Relaxed point defects in AgCdInS3 (Cm)

Each is one defect in a periodic cell, named by the atoms that it adds and removes. Nearby atoms may have rearranged, and its site needn't be the most stable one. Unless it was free, the lattice is the bulk crystal's, which may come from another functional.

S in place of one Cd atom (Ag8Cd7In8S25, charge +1, atomic moments summing to 0.7 μB), loosely relaxed in r2SCAN+rVV10:
48
Lattice="-2.5376 -8.1515 5.293 -2.5376 8.1515 5.293 -11.1101 0 -5.2982" pbc="T T T"
S -11.667 -1.932 -4.01
In -10.461 -1.881 -1.921
In -10.56 2.169 -1.912
In -3.714 -0.056 -1.695
S -11.017 -3.95 -0.623
S -11.109 0.091 -0.549
S -11.183 4.199 -0.535
Ag -13.499 -4.076 -0.063
Ag -6.875 2.019 -0.066
Ag -13.614 0.004 -0.021
Ag -6.754 -2.128 0.188
S -7.492 -4.208 1.349
S -7.454 -0.006 1.307
S -7.394 4.062 1.336
Cd -9.854 3.989 1.609
Cd -9.978 -4.034 1.737
Cd -9.916 0.052 1.728
Cd -3.085 2.033 1.768
Cd -2.996 -2.056 1.863
S -9.717 7.812 2.037
S -10.68 -1.965 3.034
S -10.688 -5.978 3.121
S -3.794 -4.108 3.1
S -3.811 0.001 3.089
S -10.654 2.085 3.053
S -3.849 4.059 3.076
S -10.334 6.102 3.144
In -13.125 2.092 3.314
In -6.232 -4.102 3.426
In -13.136 -1.885 3.386
In -6.246 -0.018 3.415
In -6.27 4.011 3.487
S -13.726 0.136 4.678
S -6.888 -6.128 4.793
S -6.889 -2.056 4.759
S -6.985 1.964 4.798
S -6.813 6.042 4.888
Ag -9.387 -2.127 5.16
Ag -2.561 4.163 5.237
Ag -9.517 1.892 5.3
S -3.207 2.093 6.503
S -3.183 -6.064 6.573
S -3.179 -2.056 6.554
S -10.262 -0.319 6.799
Cd -5.628 -2.089 7.018
Cd -5.648 2.032 7.012
S -6.425 -0.029 8.288
Ag -5.074 0.089 10.443

S in place of one In atom (Ag8Cd8In7S25, charge +1), relaxed in r2SCAN+rVV10:
48
Lattice="-2.5376 -8.1515 5.293 -2.5376 8.1515 5.293 -11.1101 0 -5.2982" pbc="T T T"
Cd -7.388 0.002 -3.487
In -10.519 -2.012 -1.913
In -10.522 2.012 -1.913
S -11.128 -4.029 -0.519
S -11.134 -0.001 -0.53
S -11.134 4.03 -0.524
Ag -13.616 -4.004 0.028
Ag -6.792 -2.087 -0.012
Ag -6.786 2.086 -0.011
Ag -13.625 4.001 0.025
S -14.25 -6.112 1.264
S -7.48 -4.102 1.347
S -7.472 -0.001 1.275
S -7.476 4.1 1.348
S -14.248 6.11 1.265
Cd -3.069 -2.058 1.713
Cd -9.919 0.002 1.746
Cd -3.072 2.046 1.71
Cd -9.946 -4.023 1.768
Cd -9.943 4.029 1.757
S -3.762 -0.005 3.041
S -10.6 -6.097 3.075
S -3.797 -4.053 3.139
S -10.658 -1.997 3.135
S -10.653 2.005 3.129
S -3.8 4.042 3.135
S -10.597 6.098 3.072
In -6.194 -0.003 3.335
In -6.244 -4.057 3.45
In -13.106 -2.044 3.465
In -13.101 2.047 3.466
In -6.247 4.053 3.457
S -6.851 -1.977 4.746
S -6.848 1.969 4.749
S -6.903 -5.957 4.838
S -13.713 0.002 4.837
S -6.906 5.946 4.85
Ag -2.526 -0.001 5.228
Ag -9.328 -2.098 5.274
Ag -9.325 2.1 5.268
S -3.207 -1.977 6.661
S -9.648 0.006 6.749
S -3.203 1.975 6.663
Cd -5.662 -2.184 6.99
Cd -5.659 2.173 6.993
S -6.613 -0.004 8.22
S -8.685 0.002 8.516
Ag -5.218 -0.001 10.426

Ag in place of one S atom (Ag9Cd8In8S23, charge +1), relaxed in r2SCAN+rVV10:
48
Lattice="-2.5376 -8.1515 5.293 -2.5376 8.1515 5.293 -11.1101 0 -5.2982" pbc="T T T"
Cd -7.418 0.002 -3.396
S -8.079 -2.073 -2.147
S -8.09 2.07 -2.144
In -10.545 -2.04 -1.879
In -10.559 2.037 -1.888
S -11.133 -4.048 -0.468
S -11.15 -0.001 -0.525
S -11.144 4.045 -0.477
Ag -6.743 -2.087 0.029
Ag -0.167 -0.005 0.002
Ag -6.744 2.086 0.028
S -14.264 -6.06 1.286
S -7.429 -0.001 1.309
S -14.25 6.055 1.295
S -7.506 -4.045 1.43
S -14.267 -2.011 1.393
S -14.27 2.008 1.392
S -7.512 4.043 1.428
Cd -3.078 -1.983 1.668
Cd -9.882 0.001 1.696
Cd -3.094 1.979 1.663
Cd -9.98 -4.03 1.82
Cd -9.987 4.028 1.807
S -3.767 -4.023 3.041
S -3.778 4.017 3.037
S -3.78 -0.002 3.085
S -10.639 -1.949 3.18
S -10.645 1.951 3.175
In -6.217 -0.004 3.404
In -6.175 -4.096 3.473
In -13.106 -2.029 3.513
In -13.112 2.027 3.511
In -6.186 4.09 3.475
S -6.851 -6.173 4.686
S -6.845 6.168 4.694
S -6.76 -2.027 4.826
S -6.77 2.02 4.825
S -13.681 0 4.896
Ag -9.151 -2.544 5.083
Ag -9.163 2.536 5.082
Ag -2.565 3.992 5.248
Ag -2.549 -3.993 5.255
Ag -2.542 0 5.286
Ag -10.068 -0.007 5.821
Cd -5.606 -1.995 7.174
Cd -5.61 1.99 7.167
In -9.07 -0.005 8.346
S -6.54 -0.001 8.37

Ag in place of one S atom (Ag9Cd8In8S23, charge +3), loosely relaxed in r2SCAN+rVV10:
48
Lattice="-2.5376 -8.1515 5.293 -2.5376 8.1515 5.293 -11.1101 0 -5.2982" pbc="T T T"
Cd -7.955 0.007 -3.411
S -8.095 -2.08 -2.118
S -8.098 2.091 -2.115
In -10.576 -2.048 -1.851
In -10.578 2.061 -1.854
In -3.251 -0.009 -1.196
S -11.181 0.006 -0.555
S -11.157 -4.065 -0.482
S -11.159 4.08 -0.488
Ag -13.633 -4.07 0.033
Ag -13.634 4.074 0.033
Ag -6.858 -2.153 0.103
Ag -6.854 2.149 0.105
S -14.271 -6.119 1.315
S -7.395 -0.002 1.275
S -14.267 6.122 1.317
S -7.456 -4.207 1.397
S -7.456 4.203 1.397
Cd -9.839 0.007 1.571
Cd -9.913 -4.119 1.741
Cd -9.915 4.13 1.734
Cd -3.063 -2.097 1.86
Cd -3.069 2.081 1.855
S -10.694 -1.987 2.982
S -10.696 2.001 2.98
S -3.767 -4.121 3.148
S -3.808 -0.007 3.054
S -3.769 4.104 3.149
In -13.169 -2.142 3.34
In -13.171 2.159 3.343
In -6.229 -0.007 3.395
In -6.177 -4.099 3.462
In -6.179 4.088 3.464
S -13.551 0.007 4.722
S -6.879 -6.11 4.847
S -6.855 -2.038 4.757
Ag -10.921 0.006 4.764
S -6.856 2.025 4.757
Ag -9.29 -2.417 4.938
Ag -9.288 2.419 4.933
S -6.878 6.096 4.854
Ag -2.543 0.004 5.202
Ag -16.142 0.003 5.299
S -3.204 -2.002 6.547
S -3.205 2.007 6.55
Cd -5.641 -2.117 7.004
Cd -5.644 2.097 7.004
S -6.203 -0.009 8.324

Ag in place of one S atom (Ag9Cd8In8S23, charge -1), loosely relaxed in r2SCAN+rVV10:
48
Lattice="-2.5376 -8.1515 5.293 -2.5376 8.1515 5.293 -11.1101 0 -5.2982" pbc="T T T"
Ag -11.111 0.015 -5.191
S -11.514 -1.894 -3.579
Cd -7.426 -0.028 -3.498
S -8.331 1.926 -2.185
In -10.91 2.022 -1.812
In -10.313 -1.951 -1.303
S -10.967 -4.285 -0.494
S -11.14 4.266 -0.544
Ag -11.892 0.05 -0.38
Ag -13.433 -4.003 -0.257
Ag -6.704 -2.14 -0.063
Ag -6.865 2.042 -0.142
Ag -13.592 4.417 0.052
S -7.385 -0.049 1.224
S -7.485 -4.158 1.272
S -14.174 -2.061 1.256
S -7.409 4.036 1.336
Cd -9.856 -0.444 1.36
Cd -3.023 2.102 1.728
Cd -9.919 3.966 1.681
Cd -2.876 -1.957 1.791
Cd -9.95 -4.275 1.853
S -10.55 1.75 2.779
S -3.823 -3.993 3.001
S -3.837 0.064 3.046
S -10.525 -2.142 3.135
S -3.75 4.108 3.14
S -10.521 6.006 3.056
In -12.943 1.962 3.344
In -6.257 -4.082 3.362
In -12.965 -1.972 3.409
In -6.297 0.005 3.371
In -6.204 4.085 3.436
S -13.665 0.017 4.736
S -6.856 -6.1 4.759
S -6.824 -2.043 4.764
S -6.853 2.034 4.78
S -6.72 6.134 4.824
Ag -9.428 2.007 5.041
Ag -9.33 -2.013 5.37
Ag -3.419 0.119 5.535
S -3.163 -5.919 6.43
S -10.009 0.058 6.619
S -3.18 2.282 6.612
Cd -5.564 -2.053 7.033
Cd -5.645 2.061 7.089
S -6.29 -0.015 8.394
In -8.756 0.013 8.698

Ag in place of one S atom (Ag9Cd8In8S23, charge -3), loosely relaxed in r2SCAN+rVV10:
48
Lattice="-2.5376 -8.1515 5.293 -2.5376 8.1515 5.293 -11.1101 0 -5.2982" pbc="T T T"
Ag -11.169 -0.026 -5.152
Cd -7.418 0.01 -3.451
S -8.086 -2.062 -2.173
In -10.574 -1.999 -1.554
In -10.515 2.026 -1.525
Ag -12.16 0.031 -0.884
S -11.012 -4.266 -0.461
S -11.017 4.287 -0.452
Ag -13.498 -4.175 -0.212
Ag -13.505 4.08 -0.223
Ag -6.783 -2 0.043
Ag -6.773 2.032 0.044
Cd -10.197 0.062 0.904
S -7.774 0.016 1.148
S -7.406 -4.141 1.322
S -7.422 4.164 1.324
S -14.046 -6.025 1.391
S -14.064 5.962 1.355
Cd -9.878 -4.013 1.814
Cd -2.862 -1.978 1.797
Cd -2.856 1.977 1.797
Cd -9.893 4.068 1.832
S -10.606 -1.826 2.866
S -10.594 1.877 2.903
S -3.833 -4.015 3.047
In -5.984 -0.026 2.951
S -3.845 4.002 3.038
S -10.589 -6.046 3.104
S -3.243 0.001 3.335
In -12.981 -1.972 3.415
In -12.975 1.979 3.428
In -6.276 -4.054 3.479
In -6.286 4.044 3.476
S -6.87 -2.015 4.744
S -6.846 1.992 4.736
S -13.676 0.002 4.784
S -6.773 -6.14 4.856
S -6.782 6.13 4.856
Ag -9.396 -1.977 5.082
Ag -9.36 1.979 5.12
Ag -3.268 -0.046 6.077
S -10.008 -0.003 6.633
S -3.243 -2.331 6.693
S -3.223 2.247 6.683
Cd -5.761 -2.079 7.016
Cd -5.748 2.075 7.014
S -6.324 -0.002 8.409
In -8.788 -0.007 8.731

Ag in place of one S atom (Ag9Cd8In8S23, charge +2, atomic moments summing to 0.5 μB), loosely relaxed in r2SCAN+rVV10:
48
Lattice="-2.5376 -8.1515 5.293 -2.5376 8.1515 5.293 -11.1101 0 -5.2982" pbc="T T T"
Cd -7.227 0.01 -3.391
S -8.077 -2.04 -2.183
S -8.082 2.05 -2.176
In -10.535 -2.023 -1.922
In -10.539 2.032 -1.922
In -3.518 0.001 -1.495
S -11.185 0.003 -0.582
S -11.109 -4.047 -0.526
S -11.116 4.056 -0.528
Ag -13.573 -4.06 -0.007
Ag -6.915 -2.138 0.046
Ag -6.916 2.137 0.049
Ag -13.582 4.066 -0.008
S -7.433 -0.002 1.276
S -7.511 -4.147 1.419
S -7.517 4.146 1.421
Cd -9.887 0.004 1.586
Cd -9.983 -4.075 1.768
Cd -3.079 -2.065 1.838
Cd -3.087 2.059 1.832
Cd -9.99 4.078 1.764
S -10.685 -1.964 3.048
S -3.797 -4.102 3.133
S -3.834 -0.001 3.079
S -10.686 1.967 3.052
S -3.804 4.094 3.132
In -13.164 -2.041 3.42
In -6.259 0 3.391
In -13.163 2.049 3.425
In -6.209 -4.086 3.458
In -6.216 4.086 3.46
S -6.933 -6.104 4.823
S -6.859 -2.032 4.769
S -13.642 0.002 4.839
S -6.869 2.029 4.769
S -6.927 6.105 4.83
Ag -10.651 -0.016 4.999
Ag -9.275 -2.429 5.055
Ag -9.289 2.394 5.075
Ag -2.543 0.001 5.243
S -3.19 -6.105 6.572
S -3.18 -2.026 6.586
S -3.178 2.029 6.589
S -3.185 6.111 6.574
Cd -5.621 -2.111 7.008
Cd -5.62 2.104 7.003
S -6.351 -0.002 8.259
Ag -5.109 0.003 10.526

Ag in place of one In atom (Ag9Cd8In7S24, charge -2), relaxed in r2SCAN+rVV10:
48
Lattice="-2.5376 -8.1515 5.293 -2.5376 8.1515 5.293 -11.1101 0 -5.2982" pbc="T T T"
S -8.111 -2.009 -2.2
S -8.111 1.997 -2.205
In -10.542 -2.042 -1.865
In -10.541 2.037 -1.864
S -11.126 -4.102 -0.517
S -11.14 -0.003 -0.493
S -11.121 4.095 -0.513
Ag -6.774 -2.058 -0.018
Ag -6.776 2.063 -0.028
S -7.448 -4.079 1.341
S -7.453 0.004 1.315
S -14.264 2.074 1.284
S -7.448 4.08 1.337
S -0.651 -2.008 1.353
S -0.655 2.012 1.357
Cd -3.153 -2.071 1.7
Cd -3.156 2.071 1.71
Cd -9.893 -4.135 1.763
Cd -9.897 -0.003 1.779
Cd -9.892 4.119 1.771
S -10.64 -2.072 3.037
S -10.637 2.06 3.049
S -3.806 -4.099 3.074
S -3.804 -0.003 3.062
S -3.807 4.1 3.081
In -13.077 -2.025 3.392
In -6.245 0 3.428
In -13.075 2.017 3.392
In -6.254 -4.133 3.473
In -6.257 4.137 3.47
S -6.864 -6.081 4.799
S -6.839 -2.034 4.765
S -13.678 -0.004 4.759
S -6.837 2.036 4.764
S -6.866 6.088 4.793
Ag -2.536 -4.136 5.253
Ag -9.363 -2.015 5.254
Ag -2.557 -0.003 5.268
Ag -9.353 2.017 5.272
Ag -2.529 4.137 5.257
S -9.973 -0.004 6.549
S -3.158 -2.078 6.584
Cd -12.341 -0.01 7.013
Cd -5.642 -1.967 7.07
Cd -5.637 1.964 7.068
S -6.327 0.001 8.371
Ag -8.814 0.01 8.728
Ag -5.097 0.009 10.518

Ag in place of one In atom (Ag9Cd8In7S24, charge -1, atomic moments summing to 0.8 μB), relaxed in r2SCAN+rVV10:
48
Lattice="-2.5376 -8.1515 5.293 -2.5376 8.1515 5.293 -11.1101 0 -5.2982" pbc="T T T"
S -11.746 -2.016 -3.962
S -8.086 -2.006 -2.205
S -8.092 2.025 -2.202
In -10.53 -2.033 -1.878
In -10.538 2.034 -1.884
S -11.118 -4.082 -0.516
S -11.142 0 -0.51
S -11.12 4.085 -0.524
Ag -6.781 -2.066 0.004
Ag -6.791 2.083 0.007
S -7.435 -4.123 1.324
S -7.46 0.004 1.308
S -0.645 2.006 1.332
S -7.442 4.131 1.342
Cd -3.122 -2.069 1.734
Cd -3.137 2.058 1.71
Cd -9.895 -4.102 1.759
Cd -9.911 0.008 1.752
Cd -9.906 4.116 1.757
S -10.639 2.06 3.045
S -3.796 -4.105 3.081
S -10.636 -2.043 3.052
S -3.797 -0.001 3.068
S -3.794 4.091 3.072
In -13.087 -2.026 3.394
In -6.233 -0.002 3.414
In -13.086 2.031 3.395
In -6.234 -4.142 3.472
In -6.229 4.13 3.484
Ag -6.334 8.129 3.468
S -6.881 -6.092 4.799
S -6.84 -2.041 4.754
S -13.679 0.001 4.762
S -6.849 2.03 4.757
S -6.864 6.071 4.827
Ag -2.522 -4.129 5.26
Ag -9.362 -2.009 5.258
Ag -2.551 0.001 5.275
Ag -9.373 1.993 5.264
Ag -2.523 4.122 5.256
S -3.162 -2.071 6.585
S -9.957 -0.007 6.569
S -3.168 2.069 6.589
Cd -12.373 0.014 7.021
Cd -5.638 -1.971 7.07
Cd -5.643 1.962 7.07
S -6.379 -0.007 8.359
Ag -5.103 -0.004 10.492

Cd in place of one S atom (Ag8Cd9In8S23, charge +2), relaxed in r2SCAN+rVV10:
48
Lattice="-2.5376 -8.1515 5.293 -2.5376 8.1515 5.293 -11.1101 0 -5.2982" pbc="T T T"
Ag -11.127 -0.004 -5.224
Cd -7.912 0 -3.444
S -8.098 -2.086 -2.137
S -8.107 2.084 -2.135
In -10.586 2.055 -1.853
In -10.576 -2.062 -1.844
S -11.152 -4.087 -0.486
S -11.154 -0.002 -0.526
S -11.165 4.079 -0.495
Ag -6.799 -2.112 0.054
Ag -6.804 2.124 0.056
S -14.261 -6.078 1.305
S -14.272 -2.02 1.317
S -7.426 0.003 1.284
S -14.275 2.019 1.316
S -14.246 6.071 1.312
S -7.492 -4.123 1.41
S -7.507 4.127 1.416
Cd -9.875 -0.002 1.676
Cd -3.071 2.012 1.742
Cd -9.968 -4.063 1.764
Cd -3.055 -2.013 1.753
Cd -9.986 4.058 1.755
S -3.77 -4.059 3.066
S -10.64 -1.981 3.094
S -3.788 0 3.081
S -10.647 1.976 3.088
S -3.785 4.055 3.058
In -13.095 -2.076 3.415
In -6.217 -0.002 3.377
In -13.102 2.067 3.416
In -6.173 -4.086 3.462
In -6.187 4.083 3.466
S -13.646 -0.005 4.745
S -6.874 -6.119 4.769
S -6.788 -2.019 4.802
S -6.796 2.013 4.802
S -6.866 6.118 4.78
Ag -9.191 -2.517 4.999
Ag -9.203 2.502 4.996
Ag -2.542 -4.04 5.267
Ag -2.531 0 5.258
Ag -2.561 4.036 5.253
Cd -9.913 -0.011 6.094
Cd -5.597 -2.025 7.114
Cd -5.601 2.023 7.109
S -6.359 0 8.413
In -8.791 -0.002 8.742

Cd in place of one S atom (Ag8Cd9In8S23, charge +4), relaxed in r2SCAN+rVV10:
48
Lattice="-2.5376 -8.1515 5.293 -2.5376 8.1515 5.293 -11.1101 0 -5.2982" pbc="T T T"
Cd -8.155 0.004 -3.293
S -8.132 -2.116 -2.07
S -8.139 2.122 -2.068
In -10.619 -2.082 -1.838
In -10.627 2.087 -1.841
In -3.257 -0.006 -1.205
S -11.214 0.002 -0.58
S -11.199 -4.085 -0.461
S -11.203 4.092 -0.465
Ag -6.839 -2.158 0.12
Ag -6.838 2.17 0.118
S -14.255 -6.125 1.301
S -7.352 0.005 1.266
S -14.246 6.128 1.303
S -7.446 -4.201 1.404
S -7.448 4.206 1.409
Cd -9.79 0.002 1.453
Cd -9.898 -4.186 1.711
Cd -9.902 4.189 1.706
Cd -3.049 -2.086 1.834
Cd -3.061 2.073 1.827
S -10.693 -1.985 2.944
S -10.695 1.989 2.942
S -3.795 -0.005 3.038
S -3.751 -4.099 3.14
S -3.755 4.086 3.139
In -13.199 -2.17 3.328
In -13.201 2.175 3.331
In -6.205 -0.003 3.406
In -6.15 -4.091 3.476
In -6.154 4.086 3.482
Cd -10.739 0.002 4.673
S -6.883 -6.103 4.83
S -6.864 -2.03 4.758
S -13.372 0.002 4.77
S -6.866 2.022 4.76
S -6.879 6.095 4.842
Ag -9.297 -2.451 4.923
Ag -9.299 2.454 4.918
Ag -2.56 0.005 5.186
Ag -16.053 0.004 5.325
Ag -2.57 -4.048 5.355
Ag -2.576 4.051 5.353
S -3.231 -1.975 6.552
S -3.232 1.979 6.554
Cd -5.673 -2.104 7.023
Cd -5.675 2.088 7.024
S -6.172 -0.008 8.379

Cd in place of one S atom (Ag8Cd9In8S23, charge -2), relaxed in r2SCAN+rVV10:
48
Lattice="-2.5376 -8.1515 5.293 -2.5376 8.1515 5.293 -11.1101 0 -5.2982" pbc="T T T"
S -8.084 -1.895 -2.184
S -8.087 1.906 -2.178
In -10.523 -2.028 -1.845
In -10.525 2.031 -1.843
S -11.094 -4.114 -0.5
S -4.25 -1.906 -0.489
S -11.272 0 -0.534
S -4.244 1.89 -0.486
S -11.093 4.117 -0.497
Ag -13.608 -4.176 0.024
Ag -6.731 -2.047 0.009
Ag -6.726 2.027 0.009
Ag -13.609 4.153 0.028
Ag -0.103 -0.009 0.171
S -14.157 -2.041 1.26
S -14.153 2.022 1.266
S -0.756 -2.068 1.44
S -7.463 -0.005 1.416
S -0.756 2.053 1.441
S -7.456 -4.05 1.48
S -7.451 4.047 1.466
Cd -9.925 0.009 1.617
Cd -9.937 -4.221 1.791
Cd -9.931 4.226 1.793
Cd -3.261 -1.863 1.91
Cd -3.259 1.852 1.918
S -10.664 -2.073 2.971
S -10.649 2.087 2.989
S -3.683 -4.106 3.089
S -4.328 -0.007 3.148
S -3.677 4.098 3.091
In -13.098 -1.988 3.427
In -13.084 1.99 3.431
In -6.085 -4.275 3.521
In -6.082 4.268 3.507
In -7.466 -0.002 3.922
S -13.844 0.002 4.741
Ag -9.197 -2.737 4.888
S -6.712 -2.33 4.889
S -6.692 2.321 4.881
Ag -9.161 2.761 4.904
Ag -2.757 -0.009 5.041
Cd -9.712 0.014 5.653
Cd -12.159 0.011 6.828
Cd -5.49 -1.992 7.095
Cd -5.487 1.983 7.102
In -8.75 -0.01 8.33
S -6.16 -0.006 8.459

Cd in place of one S atom (Ag8Cd9In8S23, charge -4), loosely relaxed in r2SCAN+rVV10:
48
Lattice="-2.5376 -8.1515 5.293 -2.5376 8.1515 5.293 -11.1101 0 -5.2982" pbc="T T T"
In -10.377 -1.628 -1.998
In -10.363 1.612 -1.95
S -10.999 -3.835 -0.606
S -11.003 3.837 -0.601
Cd -12.065 -0.031 -0.468
S -4.274 -2.024 -0.411
S -4.277 2.032 -0.416
Ag -13.456 3.913 -0.269
Ag -13.444 -3.947 -0.244
Ag -6.845 -1.877 -0.036
Ag -0.047 0.006 0.032
Ag -6.857 1.883 -0.035
S -14.114 -5.949 1.13
S -8.071 -0.003 1.107
S -14.115 5.934 1.087
S -7.394 -4.004 1.342
S -7.396 4.017 1.338
Cd -9.905 -3.912 1.672
Cd -10.533 0.009 1.658
Cd -9.907 3.92 1.67
Cd -2.828 -1.949 1.836
Cd -2.841 1.933 1.829
In -5.976 0.029 2.663
S -10.42 -6.036 2.924
S -10.425 6.041 2.927
S -3.864 -3.996 3.025
S -3.878 3.987 3.008
S -10.674 -2.067 3.225
S -10.67 2.076 3.228
S -3.144 -0.007 3.434
In -6.293 -4.023 3.506
In -6.302 4.034 3.506
In -13.113 -2.153 3.602
In -13.111 2.151 3.601
S -6.799 -1.919 4.67
S -6.812 1.938 4.68
S -13.671 0 4.794
Ag -9.241 -2.103 5.29
Ag -9.255 2.104 5.307
Ag -3.251 -0.008 6.329
S -9.845 -0.005 6.619
S -3.321 -2.342 6.811
S -3.312 2.327 6.803
Cd -5.826 -2.084 6.986
Cd -12.328 0.001 7
Cd -5.819 2.084 6.989
S -6.364 0 8.359
In -8.79 0.004 8.794

Cd in place of one S atom (Ag8Cd9In8S23, charge +1, atomic moments summing to 0.6 μB), relaxed in r2SCAN+rVV10:
48
Lattice="-2.5376 -8.1515 5.293 -2.5376 8.1515 5.293 -11.1101 0 -5.2982" pbc="T T T"
Cd -7.732 0.006 -3.589
S -8.094 -2.024 -2.152
S -8.101 2.028 -2.147
In -10.551 -2.05 -1.829
In -10.56 2.051 -1.832
S -11.128 -4.098 -0.489
S -11.157 0 -0.503
S -11.136 4.1 -0.494
Ag -6.774 -2.107 0.033
Ag -6.77 2.112 0.035
Ag -0.089 -0.004 0.156
S -14.257 -2.059 1.29
S -7.421 0.001 1.297
S -14.26 2.057 1.291
S -14.278 -6.057 1.355
S -7.487 -4.105 1.419
S -7.494 4.105 1.42
S -14.27 6.051 1.36
Cd -9.869 0.001 1.697
Cd -3.095 2.014 1.747
Cd -9.967 -4.107 1.781
Cd -3.085 -2.023 1.755
Cd -9.975 4.107 1.774
S -3.787 -4.076 3.063
S -10.646 -2.002 3.069
S -3.794 -0.003 3.098
S -10.65 2.005 3.064
S -3.795 4.067 3.058
In -13.103 -2.042 3.408
In -6.225 -0.005 3.397
In -13.106 2.043 3.409
In -6.193 -4.116 3.492
In -6.201 4.106 3.495
S -13.816 0 4.678
S -6.84 -6.154 4.775
S -6.798 -2.026 4.814
S -6.804 2.014 4.815
S -6.838 6.142 4.786
Ag -9.218 -2.483 5.019
Ag -9.225 2.475 5.018
Ag -2.522 -4.077 5.237
Ag -2.534 4.074 5.23
Ag -2.541 0 5.283
Cd -10.124 -0.003 6.111
Cd -5.58 -2.009 7.117
Cd -5.583 1.999 7.116
S -6.257 -0.005 8.464
In -8.737 -0.011 8.584

Cd in place of one S atom (Ag8Cd9In8S23, charge +3, atomic moments summing to 0.6 μB), relaxed in r2SCAN+rVV10:
48
Lattice="-2.5376 -8.1515 5.293 -2.5376 8.1515 5.293 -11.1101 0 -5.2982" pbc="T T T"
Cd -7.708 0.005 -3.4
S -8.107 -2.09 -2.153
S -8.111 2.098 -2.153
In -10.582 -2.038 -1.892
In -10.586 2.044 -1.896
In -3.3 -0.004 -1.267
S -11.187 0.003 -0.575
S -11.152 -4.058 -0.511
S -11.156 4.065 -0.516
Ag -13.623 -4.078 0.006
Ag -13.628 4.079 0.007
Ag -6.876 -2.119 0.057
Ag -6.874 2.122 0.056
S -7.424 0.002 1.268
S -7.495 -4.126 1.406
S -7.499 4.124 1.408
Cd -9.878 0.005 1.57
Cd -9.966 -4.076 1.738
Cd -9.972 4.082 1.734
Cd -3.074 -2.082 1.835
Cd -3.086 2.075 1.833
S -10.692 -1.953 3.038
S -10.692 1.96 3.038
S -3.777 -4.111 3.124
S -3.82 -0.004 3.051
S -3.782 4.103 3.125
In -13.174 -2.103 3.363
In -6.24 -0.002 3.383
In -13.173 2.11 3.364
In -6.183 -4.091 3.455
In -6.187 4.086 3.458
S -13.608 0.003 4.739
S -6.897 -6.108 4.821
S -6.855 -2.035 4.755
S -6.857 2.028 4.758
S -6.896 6.102 4.829
Ag -9.277 -2.463 5.019
Ag -9.278 2.453 5.022
Cd -10.648 -0.003 5.161
Ag -2.552 0.001 5.204
Ag -16.139 0.007 5.267
S -3.184 -2.017 6.548
S -3.183 2.017 6.549
S -3.184 -6.119 6.58
S -3.174 6.125 6.58
Cd -5.621 -2.112 6.998
Cd -5.621 2.099 7
S -6.232 -0.006 8.295

Cd in place of one S atom (Ag8Cd9In8S23, charge -1, atomic moments summing to 0.6 μB), relaxed in r2SCAN+rVV10:
48
Lattice="-2.5376 -8.1515 5.293 -2.5376 8.1515 5.293 -11.1101 0 -5.2982" pbc="T T T"
S -8.057 -1.938 -2.176
S -8.065 1.946 -2.171
In -10.515 -2.014 -1.889
In -10.524 2.016 -1.896
S -11.27 0.002 -0.566
S -11.104 -4.074 -0.509
S -4.283 -1.949 -0.477
S -4.282 1.935 -0.482
S -11.106 4.075 -0.512
Ag -13.619 -4.098 0.042
Ag -6.765 -2.071 0.047
Ag -0.069 -0.004 0.018
Ag -6.758 2.057 0.05
Ag -13.623 4.087 0.043
S -14.195 -1.988 1.309
S -14.193 1.977 1.311
S -0.707 -2.044 1.369
S -7.474 -0.005 1.401
S -0.72 2.037 1.364
S -7.471 -4.089 1.471
S -7.47 4.083 1.463
Cd -9.94 0.011 1.595
Cd -9.957 -4.166 1.788
Cd -9.957 4.171 1.783
Cd -3.191 -1.852 1.903
Cd -3.204 1.844 1.903
S -10.668 -2.039 3.002
S -10.661 2.052 3.014
S -3.664 -4.085 3.087
S -4.307 -0.008 3.12
S -3.665 4.077 3.088
In -6.066 -4.252 3.485
In -13.105 -2 3.459
In -13.1 2.003 3.46
In -6.069 4.242 3.479
In -7.348 -0.008 3.881
Ag -9.181 -2.739 4.88
S -6.702 -2.328 4.876
S -13.692 0.001 4.86
S -6.691 2.311 4.868
Ag -9.158 2.748 4.891
Ag -2.746 -0.005 5.019
Cd -9.57 0.004 5.646
Cd -12.079 0.011 7.005
Cd -5.529 -1.992 7.115
Cd -5.528 1.983 7.114
S -6.381 -0.004 8.391
In -8.964 -0.009 8.47

Cd in place of one S atom (Ag8Cd9In8S23, charge -3, atomic moments summing to 0.6 μB), loosely relaxed in r2SCAN+rVV10:
48
Lattice="-2.5376 -8.1515 5.293 -2.5376 8.1515 5.293 -11.1101 0 -5.2982" pbc="T T T"
In -10.314 -1.546 -2.093
In -10.322 1.538 -2.101
S -10.968 -3.714 -0.614
S -10.984 3.696 -0.61
S -4.292 -2.027 -0.414
Cd -12.139 -0.019 -0.444
S -4.299 2.04 -0.42
Ag -13.409 -3.92 -0.231
Ag -13.426 3.928 -0.233
Ag -6.86 -1.894 -0.056
Ag -0.038 0.001 0.03
Ag -6.871 1.896 -0.045
S -14.138 -5.946 1.117
S -8.077 -0.009 1.08
S -14.139 5.952 1.127
S -7.392 -4.009 1.342
S -7.394 4.018 1.345
Cd -9.888 -3.877 1.686
Cd -10.52 -0.023 1.653
Cd -9.892 3.866 1.684
Cd -2.889 -1.945 1.829
Cd -2.887 1.955 1.816
In -5.998 0.031 2.673
S -10.424 -6.04 2.893
S -10.421 6.034 2.887
S -3.849 -3.999 3.058
S -3.857 4.003 3.053
S -10.686 2.039 3.237
S -10.693 -2.064 3.252
S -3.168 0.01 3.416
In -6.286 -4.02 3.507
In -6.292 4.031 3.513
In -13.12 -2.224 3.621
In -13.11 2.206 3.615
S -6.789 -1.915 4.668
S -6.802 1.932 4.682
S -13.67 -0.005 4.78
Ag -9.213 -2.105 5.305
Ag -9.233 2.107 5.31
Ag -3.282 -0.005 6.436
S -9.823 -0.002 6.617
S -3.32 -2.346 6.83
S -3.312 2.335 6.825
Cd -5.844 -2.085 6.991
Cd -12.293 0.001 6.963
Cd -5.835 2.087 6.999
S -6.365 0 8.366
In -8.791 0.006 8.803
